Relaxed structures from a DFT study of O at the coincidence interface of Cu(111) with N-terminated wurtzite AlN(000-1)

They can include metastable forms and reference structures, such as a clean host or a free molecule. Learned potentials proposed many of the starting structures, and made any amorphous part.

A periodic cell (Al36Cu87N36O), relaxed in r2SCAN with the first 31 atoms held:
160
Lattice="8.849 2.1896 0 -6.3207 6.5687 0 0 0 24.7168" pbc="T T T"
N 1.268 1.197 20.802
N 4.221 1.946 20.802
N 7.165 2.668 20.793
N -0.849 3.388 20.788
N 2.096 4.128 20.802
N 5.052 4.867 20.788
N -2.939 5.585 20.788
N -0.002 6.317 20.793
N 2.95 7.044 20.793
Al 0.83 2.898 21.421
Al 3.788 3.657 21.421
Al -4.21 4.382 21.43
Al 6.73 4.368 21.43
Al -1.256 5.09 21.43
Al 1.677 5.837 21.444
Al -3.354 7.285 21.421
Al -0.411 8.023 21.444
Al 2.526 8.738 21.444
Cu -1.247 3.169 23.728
Cu 5.062 5.321 23.728
Cu -2.551 5.35 23.728
Cu -0.003 0.985 23.821
Cu 6.315 3.136 23.768
Cu 0.018 5.347 23.768
Cu 2.548 5.335 23.821
Cu -5.069 5.356 23.768
Cu -1.281 7.52 23.821
Cu 1.264 7.533 23.75
Cu 2.514 0.971 23.884
Cu 3.793 3.137 23.884
Cu 1.278 3.162 23.884
Cu -3.804 4.601 1.122
Cu -1.273 4.615 1.119
Cu 6.324 4.606 1.121
Cu -0.012 2.421 1.17
Cu 2.523 2.418 1.209
Cu 5.065 2.411 1.183
Cu 7.58 2.41 1.159
Cu 1.258 4.622 1.181
Cu 3.795 4.612 1.173
Cu -5.075 6.788 1.182
Cu -2.535 6.788 1.171
Cu 0.001 6.799 1.157
Cu 2.519 6.8 1.16
Cu -1.281 1.684 3.212
Cu 1.251 1.679 3.23
Cu 3.783 1.683 3.23
Cu 6.312 1.681 3.218
Cu -2.539 3.873 3.197
Cu -0.021 3.868 3.209
Cu 2.514 3.878 3.23
Cu 5.047 3.881 3.215
Cu -3.796 6.056 3.217
Cu -1.273 6.055 3.209
Cu 1.252 6.064 3.218
Cu 3.786 6.067 3.218
Cu 2.517 8.249 3.22
Cu 2.508 0.946 5.291
Cu -0.013 0.951 5.276
Cu -1.282 3.139 5.293
Cu 1.247 3.138 5.28
Cu 3.774 3.143 5.281
Cu 6.302 3.144 5.273
Cu -5.066 5.332 5.283
Cu -2.543 5.326 5.295
Cu -0.019 5.319 5.265
Cu 2.515 5.329 5.275
Cu 5.043 5.331 5.294
Cu -1.289 7.519 5.265
Cu 1.25 7.518 5.262
Cu 0.001 2.401 7.344
Cu 2.505 2.401 7.35
Cu 5.027 2.419 7.326
Cu 7.587 2.408 7.298
Cu 1.234 4.575 7.329
Cu 3.762 4.576 7.346
Cu -2.566 6.8 7.349
Cu -0.045 6.785 7.279
Cu 2.508 6.768 7.312
Cu -3.82 4.583 7.364
Cu -1.286 4.601 7.363
Cu 6.316 4.587 7.361
Cu -5.076 6.773 7.366
Cu 6.302 1.739 9.271
Cu 1.156 5.994 9.282
Cu -1.198 1.674 9.4
Cu 3.805 1.742 9.446
Cu -2.55 3.86 9.446
Cu -0.068 3.868 9.447
Cu 2.445 3.86 9.444
Cu 5.084 3.883 9.443
Cu 3.745 5.969 9.404
Cu -1.357 6.112 9.399
Cu 2.55 8.182 9.388
Cu 1.287 1.624 9.456
Cu -3.825 6.009 9.453
O 1.147 7.435 10.594
Cu 0.101 0.63 11.448
Cu 2.798 0.835 11.447
Cu 1.075 3.037 11.446
Cu 3.758 3.432 11.445
Cu -3.968 4.436 11.415
Cu 6.536 4.539 11.415
Cu -1.35 4.81 11.415
Cu 2.092 5.538 11.414
Cu -0.88 7.835 11.419
N 0.003 0.031 13.284
N 0.857 2.92 13.35
N -4.201 4.381 13.304
N 6.733 4.373 13.302
N -1.255 5.087 13.298
N 1.721 5.817 13.293
N -0.446 8.002 13.298
N 3.8 3.63 13.352
N -3.377 7.293 13.354
Al 7.148 2.653 13.815
Al 0.026 6.306 13.813
Al 2.952 7.077 13.811
Al 1.263 1.215 13.907
Al 4.218 1.929 13.903
Al -0.837 3.386 13.867
Al 2.122 4.135 13.903
Al 5.049 4.863 13.869
Al -2.934 5.593 13.868
N 1.267 1.211 15.815
N 4.215 1.936 15.814
N 7.158 2.665 15.761
N -0.841 3.392 15.787
N 2.113 4.128 15.813
N 5.055 4.862 15.789
N -2.94 5.589 15.788
N 0.01 6.311 15.76
N 2.954 7.059 15.758
Al 0.844 2.914 16.385
Al 3.798 3.642 16.385
Al 6.741 4.364 16.361
Al -1.253 5.1 16.362
Al 1.694 5.841 16.359
Al 4.633 6.568 16.36
Al -3.368 7.287 16.385
Al -0.413 8.011 16.359
Al 2.521 8.751 16.361
N 0.843 2.91 18.302
N 3.794 3.642 18.302
N 6.74 4.367 18.283
N -1.257 5.099 18.283
N 1.69 5.835 18.284
N 4.636 6.566 18.282
N -3.368 7.289 18.302
N -0.417 8.016 18.284
N 2.525 8.75 18.285
Al 1.263 1.203 18.878
Al 4.221 1.938 18.877
Al 7.162 2.666 18.873
Al -0.846 3.394 18.868
Al 2.106 4.132 18.877
Al 5.057 4.864 18.868
Al -2.942 5.584 18.868
Al 0.005 6.315 18.872
Al 2.951 7.05 18.873

A periodic cell (Al36Cu88N36O), relaxed in r2SCAN with the first 31 atoms held:
161
Lattice="8.849 2.1896 0 -6.3207 6.5687 0 0 0 24.7168" pbc="T T T"
N 1.268 1.197 20.802
N 4.221 1.946 20.802
N 7.165 2.668 20.793
N -0.849 3.388 20.788
N 2.096 4.128 20.802
N 5.052 4.867 20.788
N -2.939 5.585 20.788
N -0.002 6.317 20.793
N 2.95 7.044 20.793
Al 0.83 2.898 21.421
Al 3.788 3.657 21.421
Al -4.21 4.382 21.43
Al 6.73 4.368 21.43
Al -1.256 5.09 21.43
Al 1.677 5.837 21.444
Al -3.354 7.285 21.421
Al -0.411 8.023 21.444
Al 2.526 8.738 21.444
Cu -1.247 3.169 23.728
Cu 5.062 5.321 23.728
Cu -2.551 5.35 23.728
Cu -0.003 0.985 23.821
Cu 6.315 3.136 23.768
Cu 0.018 5.347 23.768
Cu 2.548 5.335 23.821
Cu -5.069 5.356 23.768
Cu -1.281 7.52 23.821
Cu 1.264 7.533 23.75
Cu 2.514 0.971 23.884
Cu 3.793 3.137 23.884
Cu 1.278 3.162 23.884
Cu -3.798 4.602 1.111
Cu -1.264 4.615 1.113
Cu 6.33 4.603 1.114
Cu -0.007 2.421 1.165
Cu 2.529 2.416 1.203
Cu 5.072 2.41 1.177
Cu 7.586 2.41 1.156
Cu 1.265 4.625 1.176
Cu 3.802 4.611 1.165
Cu -5.07 6.787 1.178
Cu -2.526 6.786 1.163
Cu 0.009 6.8 1.156
Cu 2.524 6.801 1.157
Cu -1.27 1.683 3.202
Cu 1.259 1.678 3.22
Cu 3.8 1.676 3.217
Cu 6.324 1.682 3.216
Cu -2.525 3.873 3.176
Cu -0.006 3.872 3.201
Cu 2.529 3.875 3.213
Cu 5.062 3.88 3.206
Cu -3.785 6.055 3.199
Cu -1.258 6.057 3.201
Cu 1.267 6.067 3.215
Cu 3.801 6.07 3.2
Cu 2.526 8.248 3.221
Cu 2.538 5.325 5.248
Cu 2.527 0.946 5.261
Cu -0.003 0.952 5.268
Cu -1.263 3.139 5.263
Cu 1.267 3.138 5.264
Cu 3.797 3.133 5.256
Cu 6.324 3.142 5.27
Cu -5.046 5.327 5.262
Cu -2.527 5.324 5.264
Cu 0.004 5.324 5.258
Cu 5.071 5.331 5.265
Cu -1.263 7.51 5.267
Cu 1.263 7.52 5.271
Cu 0.02 2.4 7.321
Cu 2.536 2.4 7.322
Cu 5.069 2.39 7.308
Cu 7.598 2.411 7.333
Cu -3.796 4.577 7.348
Cu -1.276 4.615 7.315
Cu 1.275 4.599 7.307
Cu 3.799 4.571 7.291
Cu 6.349 4.591 7.345
Cu -5.056 6.772 7.31
Cu -2.551 6.788 7.32
Cu -0.002 6.784 7.312
Cu 2.535 6.763 7.281
Cu 5.044 3.84 9.326
Cu 0.019 3.936 9.298
Cu 2.553 8.148 9.331
Cu 1.351 1.584 9.398
Cu 3.823 1.709 9.414
Cu 6.375 1.716 9.387
Cu 2.487 3.833 9.411
Cu -2.554 3.879 9.427
Cu -3.798 6 9.423
Cu 3.755 5.97 9.369
Cu 1.235 6.061 9.357
Cu -1.277 6.169 9.374
Cu -1.148 1.613 9.456
N -1.079 3.166 10.668
Cu 0.352 0.468 11.405
Cu 2.79 0.798 11.423
Cu 0.877 2.995 11.383
Cu 3.833 3.342 11.408
Cu 6.194 4.41 11.351
Cu -4.099 4.522 11.41
Cu -1.435 4.919 11.431
Cu 2.322 5.305 11.395
Cu 1.272 7.445 11.436
Cu -1.1 7.719 11.418
N 1.711 5.848 13.217
N 8.821 2.212 13.27
N 0.824 2.911 13.333
N 3.818 3.634 13.332
N -4.193 4.374 13.328
N -1.279 5.089 13.344
N -0.418 8.011 13.259
N 2.941 0.729 13.352
O 6.707 4.367 13.429
Al 0.012 6.295 13.832
Al 2.962 7.067 13.839
Al 1.261 1.221 13.892
Al 4.215 1.927 13.894
Al 7.148 2.641 13.87
Al -0.835 3.41 13.891
Al 2.106 4.128 13.854
Al 5.008 4.88 13.92
Al -2.949 5.603 13.893
N 1.257 1.209 15.797
N 4.218 1.937 15.798
N 7.153 2.671 15.764
N -0.856 3.386 15.784
N 2.106 4.134 15.773
N 5.055 4.861 15.8
N -2.951 5.593 15.803
N 0.011 6.314 15.757
N 2.946 7.056 15.761
Al 0.841 2.915 16.38
Al 3.786 3.639 16.388
Al 6.736 4.367 16.4
Al -1.261 5.104 16.371
Al 1.69 5.835 16.373
Al 4.628 6.573 16.383
Al -3.374 7.293 16.39
Al -0.42 8.009 16.38
Al 2.522 8.751 16.38
N 0.841 2.912 18.287
N 3.788 3.642 18.291
N 6.737 4.367 18.291
N -1.259 5.099 18.278
N 1.687 5.832 18.28
N 4.631 6.565 18.285
N -3.371 7.294 18.296
N -0.42 8.017 18.283
N 2.522 8.751 18.283
Al 1.261 1.206 18.89
Al 4.217 1.939 18.892
Al 7.161 2.664 18.893
Al -0.846 3.396 18.884
Al 2.102 4.13 18.892
Al 5.051 4.863 18.885
Al -2.945 5.587 18.88
Al 0.002 6.314 18.887
Al 2.947 7.049 18.889

A periodic cell (Al36Cu88N36), relaxed in r2SCAN with the first 31 atoms held:
160
Lattice="8.849 2.1896 0 -6.3207 6.5687 0 0 0 24.7168" pbc="T T T"
N 1.268 1.197 20.802
N 4.221 1.946 20.802
N 7.165 2.668 20.793
N -0.849 3.388 20.788
N 2.096 4.128 20.802
N 5.052 4.867 20.788
N -2.939 5.585 20.788
N -0.002 6.317 20.793
N 2.95 7.044 20.793
Al 0.83 2.898 21.421
Al 3.788 3.657 21.421
Al -4.21 4.382 21.43
Al 6.73 4.368 21.43
Al -1.256 5.09 21.43
Al 1.677 5.837 21.444
Al -3.354 7.285 21.421
Al -0.411 8.023 21.444
Al 2.526 8.738 21.444
Cu -1.247 3.169 23.728
Cu 5.062 5.321 23.728
Cu -2.551 5.35 23.728
Cu -0.003 0.985 23.821
Cu 6.315 3.136 23.768
Cu 0.018 5.347 23.768
Cu 2.548 5.335 23.821
Cu -5.069 5.356 23.768
Cu -1.281 7.52 23.821
Cu 1.264 7.533 23.75
Cu 2.514 0.971 23.884
Cu 3.793 3.137 23.884
Cu 1.278 3.162 23.884
Cu -3.813 4.593 1.116
Cu -1.278 4.608 1.118
Cu 6.315 4.596 1.12
Cu -0.022 2.415 1.17
Cu 2.514 2.409 1.208
Cu 5.057 2.402 1.183
Cu 7.571 2.403 1.159
Cu 1.25 4.617 1.183
Cu 3.787 4.603 1.172
Cu -5.085 6.781 1.182
Cu -2.54 6.778 1.167
Cu -0.005 6.792 1.164
Cu 2.509 6.794 1.161
Cu -1.3 1.67 3.212
Cu 1.229 1.664 3.229
Cu 3.772 1.663 3.225
Cu 6.297 1.67 3.226
Cu -2.553 3.858 3.185
Cu -0.036 3.858 3.212
Cu 2.501 3.861 3.226
Cu 5.033 3.864 3.217
Cu -3.814 6.039 3.204
Cu -1.286 6.045 3.211
Cu 1.24 6.053 3.227
Cu 3.77 6.053 3.211
Cu 2.497 8.236 3.227
Cu -0.049 0.933 5.282
Cu 2.485 0.923 5.266
Cu -1.307 3.12 5.284
Cu 1.221 3.118 5.278
Cu 3.754 3.111 5.274
Cu 6.281 3.123 5.29
Cu -5.092 5.306 5.268
Cu -2.566 5.303 5.272
Cu -0.037 5.303 5.272
Cu 2.493 5.302 5.274
Cu 5.027 5.309 5.275
Cu -1.302 7.494 5.279
Cu 1.221 7.501 5.285
Cu -0.045 2.374 7.345
Cu 2.476 2.369 7.328
Cu 5.014 2.371 7.337
Cu 3.749 4.546 7.313
Cu -3.853 4.558 7.34
Cu -1.323 4.585 7.343
Cu 1.209 4.562 7.343
Cu -5.12 6.748 7.315
Cu 2.471 6.741 7.301
Cu -2.598 6.764 7.325
Cu -0.058 6.75 7.326
Cu 7.54 2.382 7.36
Cu 6.286 4.565 7.368
Cu 1.257 1.571 9.4
Cu 3.755 1.679 9.424
Cu 6.291 1.651 9.398
Cu 2.452 3.817 9.408
Cu 5 3.817 9.386
Cu -2.68 3.861 9.431
Cu -0.03 3.86 9.39
Cu -3.869 5.999 9.386
Cu 1.162 6.016 9.386
Cu 3.688 5.962 9.364
Cu -1.351 6.11 9.397
Cu 2.483 8.127 9.378
Cu -1.28 1.552 9.501
N -1.34 3.122 10.588
Cu 0.186 0.564 11.435
Cu 2.688 0.758 11.42
Cu 1.121 2.978 11.407
Cu 3.748 3.265 11.41
Cu -4.193 4.629 11.394
Cu 2.354 5.338 11.399
Cu -1.19 7.615 11.43
Cu -1.459 4.821 11.471
Cu 1.192 7.441 11.451
Cu -1.988 2.253 12.133
N 1.729 5.854 13.228
N -0.408 7.998 13.236
N -0.005 0.027 13.302
N 2.953 0.731 13.346
N 0.864 2.925 13.34
N 3.829 3.63 13.316
N -4.182 4.387 13.308
N -1.259 5.119 13.36
Al 7.147 2.657 13.838
Al 5.053 4.872 13.84
Al 0.039 6.307 13.847
Al 2.977 7.069 13.846
Al 1.28 1.228 13.901
Al 4.231 1.928 13.883
Al -0.779 3.45 13.905
Al 2.138 4.146 13.867
Al -2.94 5.609 13.892
N 7.159 2.684 15.741
N 5.083 4.864 15.748
N 1.272 1.216 15.803
N 4.232 1.939 15.788
N -0.838 3.392 15.781
N 2.124 4.142 15.779
N -2.938 5.598 15.801
N 0.026 6.321 15.765
N 2.959 7.06 15.763
Al 0.003 0 16.369
Al -2.102 2.184 16.387
Al 0.863 2.92 16.386
Al 3.81 3.646 16.37
Al -4.204 4.381 16.368
Al -1.251 5.114 16.373
Al 1.705 5.842 16.381
Al -3.361 7.297 16.391
Al -0.409 8.018 16.377
N 0.849 2.916 18.288
N 3.801 3.647 18.279
N -4.209 4.374 18.274
N 6.745 4.371 18.28
N -1.251 5.101 18.277
N 1.695 5.835 18.283
N -3.363 7.296 18.295
N -0.411 8.022 18.279
N 2.527 8.754 18.276
Al 1.268 1.208 18.89
Al 4.224 1.944 18.891
Al 7.168 2.669 18.892
Al -0.839 3.399 18.885
Al 2.113 4.133 18.891
Al 5.059 4.865 18.886
Al -2.939 5.588 18.879
Al 0.009 6.318 18.889
Al 2.956 7.053 18.887
